Relaxed structures: P-3m1 La2O2S(0001) on P63/m LaBr3(10-10)

8 cells of La2O2S(0001) on 3 of LaBr3(10-10), with [11-20] along [1-210]; the film is strained by −1.4% and −3.3% in the plane and +2.1% along its normal. The learned potential PET-MAD placed the film on the substrate, for up to three pairs of terminations. DFT then relaxed up to 6 Å on each side of the interface, with the rest of the substrate held and the rest of the film rigid, and the same atoms of each slab alone.

The interface (54 Br, 66 La, 48 O and 24 S atoms), relaxed in r2SCAN+rVV10:
192
Lattice="0 7.973 0 -13.5455 0 0 0 0 56" pbc="T T F"
Br -12.416 4.936 7.328
Br -7.9 4.936 7.328
Br -3.385 4.936 7.328
Br -12.415 1.825 8.795
Br -7.9 1.825 8.795
Br -3.385 1.825 8.795
La -10.155 4.005 9.11
La -5.64 4.005 9.11
La -1.125 4.005 9.11
Br -10.155 7.08 9.404
Br -5.64 7.08 9.404
Br -1.125 7.08 9.404
Br -12.417 4.815 11.066
Br -7.901 4.815 11.066
Br -3.386 4.815 11.066
La -12.417 7.946 11.344
La -7.902 7.946 11.344
La -3.387 7.946 11.344
Br -10.161 2.066 11.584
Br -5.645 2.066 11.584
Br -1.13 2.066 11.584
Br -10.159 6.712 13.052
Br -5.644 6.712 13.052
Br -1.129 6.712 13.052
Br -12.417 1.261 14.243
Br -7.901 1.261 14.243
Br -3.386 1.261 14.243
Br -12.417 5.865 15.71
Br -7.901 5.865 15.71
Br -3.386 5.865 15.71
La -10.159 0 15.949
La -5.644 0 15.949
La -1.129 0 15.949
Br -10.159 3.139 16.305
Br -5.644 3.139 16.305
Br -1.129 3.139 16.305
Br -12.417 0.847 17.894
Br -7.901 0.847 17.894
Br -3.386 0.847 17.894
La -12.417 3.987 18.25
La -7.901 3.987 18.25
La -3.386 3.987 18.25
Br -10.159 6.095 18.49
Br -5.644 6.095 18.49
Br -1.129 6.095 18.49
Br -10.159 2.725 19.957
Br -5.644 2.725 19.957
Br -1.129 2.725 19.957
Br -12.417 5.248 21.148
Br -7.901 5.248 21.148
Br -3.386 5.248 21.148
Br -12.423 1.916 22.611
Br -7.904 1.921 22.595
Br -3.376 1.919 22.599
La -10.154 4.022 22.859
La -5.651 4.027 22.855
La -1.125 4.021 22.862
Br -10.161 7.169 23.077
Br -5.641 7.174 23.062
Br -1.12 7.163 23.062
Br -12.402 4.869 24.787
Br -7.902 4.896 24.787
Br -3.398 4.877 24.787
La -7.903 0.033 25.04
La -12.407 7.957 25.029
La -3.386 7.96 24.996
Br -10.161 2.175 25.436
Br -5.632 2.182 25.418
Br -1.131 2.135 25.467
Br -1.116 6.849 26.702
Br -5.67 6.994 26.733
Br -10.131 6.967 26.761
O -8.081 0.415 29.315
O -11.483 2.372 29.331
O -4.713 2.377 29.372
O -8.1 4.399 29.351
O -1.332 4.378 29.41
O -11.544 6.362 29.441
O -1.353 0.459 29.464
O -4.665 6.355 29.504
La -10.367 0.393 29.955
La -6.979 2.401 29.968
La -0.208 2.406 30.013
La -10.374 4.381 29.962
La -3.586 4.367 30.023
La -6.97 6.38 29.971
La -0.237 6.386 30.012
La -3.599 0.406 30.066
S -9.247 2.391 31.947
S -9.234 6.381 31.948
S -12.615 0.407 31.977
S -5.878 0.408 31.977
S -2.472 2.4 32.003
S -12.62 4.385 31.977
S -5.869 4.378 31.974
S -2.463 6.374 32.008
La -8.121 0.401 33.948
La -11.504 2.394 33.947
La -8.12 4.387 33.946
La -11.503 6.381 33.946
La -1.342 0.401 33.956
La -4.734 2.395 33.955
La -1.343 4.388 33.957
La -4.733 6.379 33.953
O -10.391 0.4 34.614
O -3.619 0.4 34.614
O -7.005 2.394 34.614
O -0.232 2.394 34.614
O -10.391 4.387 34.614
O -3.619 4.387 34.614
O -7.005 6.38 34.614
O -0.232 6.38 34.614
O -8.113 0.402 36.42
O -1.34 0.402 36.42
O -11.499 2.396 36.42
O -4.726 2.396 36.42
O -8.113 4.389 36.42
O -1.34 4.389 36.42
O -11.499 6.382 36.42
O -4.726 6.382 36.42
La -10.382 0.402 37.079
La -3.609 0.402 37.079
La -6.996 2.395 37.079
La -0.223 2.395 37.079
La -10.382 4.389 37.079
La -3.609 4.389 37.079
La -6.996 6.382 37.079
La -0.223 6.382 37.079
S -12.638 0.401 39.056
S -5.865 0.401 39.056
S -9.252 2.394 39.056
S -2.479 2.394 39.056
S -12.638 4.387 39.056
S -5.865 4.387 39.056
S -9.252 6.381 39.056
S -2.479 6.381 39.056
La -8.122 0.4 41.036
La -1.349 0.4 41.036
La -11.508 2.393 41.036
La -4.735 2.393 41.036
La -8.122 4.386 41.036
La -1.349 4.386 41.036
La -11.508 6.379 41.036
La -4.735 6.379 41.036
O -10.391 0.4 41.694
O -3.619 0.4 41.694
O -7.005 2.394 41.694
O -0.232 2.394 41.694
O -10.391 4.387 41.694
O -3.619 4.387 41.694
O -7.005 6.38 41.694
O -0.232 6.38 41.694
O -8.113 0.402 43.499
O -1.34 0.402 43.499
O -11.499 2.396 43.499
O -4.726 2.396 43.499
O -8.113 4.389 43.499
O -1.34 4.389 43.499
O -11.499 6.382 43.499
O -4.726 6.382 43.499
La -10.39 0.399 44.155
La -3.617 0.399 44.155
La -7.003 2.392 44.155
La -0.23 2.392 44.155
La -10.39 4.386 44.155
La -3.617 4.386 44.155
La -7.003 6.379 44.155
La -0.23 6.379 44.155
S -12.648 0.4 46.141
S -5.875 0.4 46.141
S -9.261 2.394 46.141
S -2.489 2.394 46.141
S -12.648 4.387 46.141
S -5.875 4.387 46.141
S -9.261 6.38 46.141
S -2.489 6.38 46.141
La -8.134 0.395 48.136
La -1.361 0.395 48.136
La -11.52 2.388 48.136
La -4.747 2.388 48.136
La -8.134 4.382 48.136
La -1.361 4.382 48.136
La -11.52 6.375 48.136
La -4.747 6.375 48.136
O -10.399 0.395 48.747
O -3.626 0.395 48.747
O -7.013 2.388 48.747
O -0.24 2.388 48.747
O -10.399 4.381 48.747
O -3.626 4.381 48.747
O -7.013 6.375 48.747
O -0.24 6.375 48.747

The strained slab of P-3m1 La2O2S(0001) alone (48 La, 48 O and 24 S atoms), relaxed in r2SCAN+rVV10:
120
Lattice="0 7.973 0 -13.5455 0 0 0 0 33.6" pbc="T T F"
O -8.099 0.403 7.125
O -1.327 0.403 7.125
O -11.486 2.396 7.125
O -4.713 2.396 7.125
O -8.099 4.389 7.125
O -1.326 4.391 7.125
O -11.485 6.383 7.125
O -4.713 6.382 7.125
La -10.366 0.404 7.738
La -3.593 0.405 7.738
La -6.979 2.397 7.738
La -0.206 2.397 7.738
La -10.366 4.391 7.738
La -3.593 4.391 7.738
La -6.979 6.384 7.738
La -0.207 6.384 7.737
S -12.625 0.403 9.715
S -5.853 0.403 9.715
S -9.239 2.396 9.715
S -2.466 2.396 9.715
S -12.625 4.39 9.715
S -5.852 4.39 9.715
S -9.239 6.383 9.715
S -2.466 6.383 9.715
La -8.114 0.403 11.693
La -1.341 0.403 11.693
La -11.5 2.396 11.693
La -4.727 2.396 11.693
La -8.114 4.39 11.693
La -1.341 4.389 11.693
La -11.5 6.383 11.693
La -4.728 6.382 11.693
O -10.386 0.403 12.355
O -3.613 0.403 12.355
O -7 2.396 12.355
O -0.227 2.396 12.355
O -10.386 4.389 12.355
O -3.613 4.389 12.355
O -7 6.382 12.355
O -0.227 6.382 12.355
O -8.107 0.404 14.161
O -1.335 0.404 14.161
O -11.494 2.398 14.161
O -4.721 2.398 14.161
O -8.107 4.391 14.161
O -1.335 4.391 14.161
O -11.494 6.384 14.161
O -4.721 6.384 14.161
La -10.377 0.404 14.82
La -3.604 0.404 14.82
La -6.99 2.397 14.82
La -0.218 2.397 14.82
La -10.377 4.391 14.82
La -3.604 4.391 14.82
La -6.99 6.384 14.82
La -0.218 6.384 14.82
S -12.633 0.403 16.798
S -5.86 0.403 16.798
S -9.246 2.396 16.798
S -2.474 2.396 16.798
S -12.633 4.389 16.798
S -5.86 4.389 16.798
S -9.246 6.383 16.798
S -2.474 6.383 16.798
La -8.117 0.402 18.777
La -1.344 0.402 18.777
La -11.503 2.395 18.777
La -4.73 2.395 18.777
La -8.117 4.388 18.777
La -1.344 4.388 18.777
La -11.503 6.382 18.777
La -4.73 6.382 18.777
O -10.386 0.403 19.435
O -3.613 0.403 19.435
O -7 2.396 19.435
O -0.227 2.396 19.435
O -10.386 4.389 19.435
O -3.613 4.389 19.435
O -7 6.382 19.435
O -0.227 6.382 19.435
O -8.107 0.404 21.241
O -1.335 0.404 21.241
O -11.494 2.398 21.241
O -4.721 2.398 21.241
O -8.107 4.391 21.241
O -1.335 4.391 21.241
O -11.494 6.384 21.241
O -4.721 6.384 21.241
La -10.384 0.401 21.896
La -3.612 0.401 21.896
La -6.998 2.395 21.896
La -0.225 2.395 21.896
La -10.384 4.388 21.896
La -3.612 4.388 21.896
La -6.998 6.381 21.896
La -0.225 6.381 21.896
S -12.643 0.402 23.882
S -5.87 0.402 23.882
S -9.256 2.396 23.882
S -2.483 2.396 23.882
S -12.643 4.389 23.882
S -5.87 4.389 23.882
S -9.256 6.382 23.882
S -2.483 6.382 23.882
La -8.129 0.397 25.877
La -1.356 0.397 25.877
La -11.515 2.391 25.877
La -4.742 2.391 25.877
La -8.129 4.384 25.877
La -1.356 4.384 25.877
La -11.515 6.377 25.877
La -4.742 6.377 25.877
O -10.394 0.397 26.488
O -3.621 0.397 26.488
O -7.008 2.39 26.488
O -0.235 2.39 26.488
O -10.394 4.384 26.488
O -3.621 4.384 26.488
O -7.008 6.377 26.488
O -0.235 6.377 26.488
